Relaxed structures from a DFT study of N2O adsorbed on a free monolayer of MoS2

They can include metastable forms and reference structures, such as a clean host or a free molecule. Learned potentials proposed many of the starting structures, and made any amorphous part.

A slab (Mo16N2OS32), relaxed in r2SCAN+rVV10 with the first atom held:
51
Lattice="12.6927 0 0 -6.3464 10.9922 0 0 0 20" pbc="T T F"
S 1.587 0.916 5
S 4.759 0.916 5.002
S 7.933 0.917 5.002
S 11.106 0.916 5.002
S 0 3.664 5.003
S 3.173 3.664 5.003
S 6.346 3.664 5.002
S 9.52 3.664 5.002
S -1.587 6.412 5.001
S 1.587 6.412 5
S 4.76 6.411 5.001
S 7.933 6.412 5.001
S -3.172 9.159 5
S 0 9.161 5.001
S 3.173 9.161 5
S 6.345 9.159 5
Mo 0.001 1.831 6.557
Mo 3.172 1.831 6.557
Mo 6.346 1.832 6.558
Mo 9.52 1.832 6.557
Mo -1.587 4.581 6.557
Mo 1.587 4.582 6.558
Mo 4.76 4.581 6.557
Mo 7.933 4.58 6.557
Mo -3.173 7.328 6.556
Mo 0 7.328 6.555
Mo 3.173 7.328 6.555
Mo 6.346 7.328 6.556
Mo -4.76 10.075 6.554
Mo -1.587 10.076 6.556
Mo 1.587 10.076 6.556
Mo 4.76 10.076 6.556
S 1.586 0.912 8.11
S 4.759 0.915 8.113
S 7.933 0.916 8.112
S 11.107 0.915 8.113
S -0.001 3.663 8.112
S 3.174 3.664 8.112
S 6.346 3.664 8.113
S 9.52 3.664 8.113
S -1.586 6.413 8.112
S 1.587 6.415 8.11
S 4.759 6.413 8.112
S 7.933 6.413 8.112
S -3.174 9.16 8.111
S 0 9.16 8.111
S 3.173 9.16 8.111
S 6.347 9.16 8.111
O 1.599 2.561 11.061
N 1.562 3.735 11.169
N 1.527 4.856 11.264

A slab (Mo16N2OS32), relaxed in r2SCAN+rVV10 with the first atom held:
51
Lattice="12.6927 0 0 -6.3464 10.9922 0 0 0 20" pbc="T T F"
S 1.587 0.916 5
S 4.761 0.916 4.999
S 7.934 0.916 4.999
S 11.107 0.916 5
S 0.001 3.663 4.997
S 3.174 3.663 4.998
S 6.347 3.663 4.998
S 9.52 3.663 4.998
S -1.586 6.413 4.998
S 1.587 6.412 4.998
S 4.76 6.411 4.997
S 7.935 6.411 4.997
S -3.173 9.16 4.999
S 0.001 9.161 4.999
S 3.174 9.16 4.999
S 6.347 9.16 4.997
Mo 0.001 1.833 6.555
Mo 3.174 1.832 6.554
Mo 6.347 1.832 6.554
Mo 9.52 1.832 6.554
Mo -1.586 4.58 6.552
Mo 1.587 4.58 6.552
Mo 4.76 4.58 6.553
Mo 7.934 4.58 6.553
Mo -3.172 7.328 6.553
Mo 0.001 7.328 6.553
Mo 3.174 7.328 6.553
Mo 6.347 7.327 6.551
Mo -4.76 10.075 6.554
Mo -1.586 10.076 6.555
Mo 1.588 10.076 6.555
Mo 4.761 10.075 6.554
S 1.588 0.915 8.109
S 4.761 0.916 8.11
S 7.934 0.916 8.11
S 11.106 0.916 8.109
S 0.001 3.667 8.107
S 3.173 3.664 8.109
S 6.347 3.664 8.109
S 9.521 3.665 8.109
S -1.586 6.412 8.108
S 1.587 6.412 8.108
S 4.761 6.412 8.108
S 7.933 6.412 8.108
S -3.173 9.159 8.11
S 0.001 9.159 8.11
S 3.175 9.159 8.11
S 6.347 9.156 8.107
O 6.329 10.8 11.066
N -0.002 0.984 11.165
N 0.013 2.106 11.252

A slab (Mo16N2OS32), relaxed in r2SCAN+rVV10 with the first atom held:
51
Lattice="12.6927 0 0 -6.3464 10.9922 0 0 0 20" pbc="T T F"
S 1.587 0.916 5
S 4.76 0.916 5.003
S 7.933 0.917 5.001
S 11.105 0.916 5
S 0 3.666 5
S 3.174 3.664 5.002
S 6.347 3.664 5.002
S 9.52 3.665 5.002
S -1.587 6.413 5.001
S 1.588 6.412 5.001
S 4.761 6.412 5.002
S 7.933 6.412 5.003
S -3.172 9.161 5.003
S 0 9.161 5
S 3.174 9.16 5.001
S 6.347 9.16 5.002
Mo 0 1.833 6.554
Mo 3.172 1.832 6.557
Mo 6.348 1.833 6.557
Mo 9.52 1.832 6.556
Mo -1.586 4.581 6.557
Mo 1.587 4.58 6.557
Mo 4.76 4.58 6.558
Mo 7.934 4.58 6.558
Mo -3.172 7.328 6.558
Mo 0.001 7.328 6.555
Mo 3.174 7.328 6.557
Mo 6.347 7.329 6.558
Mo -4.76 10.078 6.557
Mo -1.585 10.076 6.558
Mo 1.588 10.076 6.555
Mo 4.76 10.077 6.557
S 1.583 0.918 8.11
S 4.761 0.917 8.112
S 7.934 0.915 8.112
S 11.107 0.917 8.111
S 0 3.664 8.111
S 3.173 3.664 8.113
S 6.347 3.664 8.113
S 9.521 3.664 8.112
S -1.585 6.413 8.112
S 1.587 6.412 8.112
S 4.76 6.413 8.113
S 7.934 6.412 8.113
S -3.173 9.16 8.113
S 0.003 9.159 8.11
S 3.174 9.161 8.112
S 6.347 9.162 8.113
O 3.022 0.098 11.069
N -2.309 10.498 11.171
N -1.34 9.932 11.26
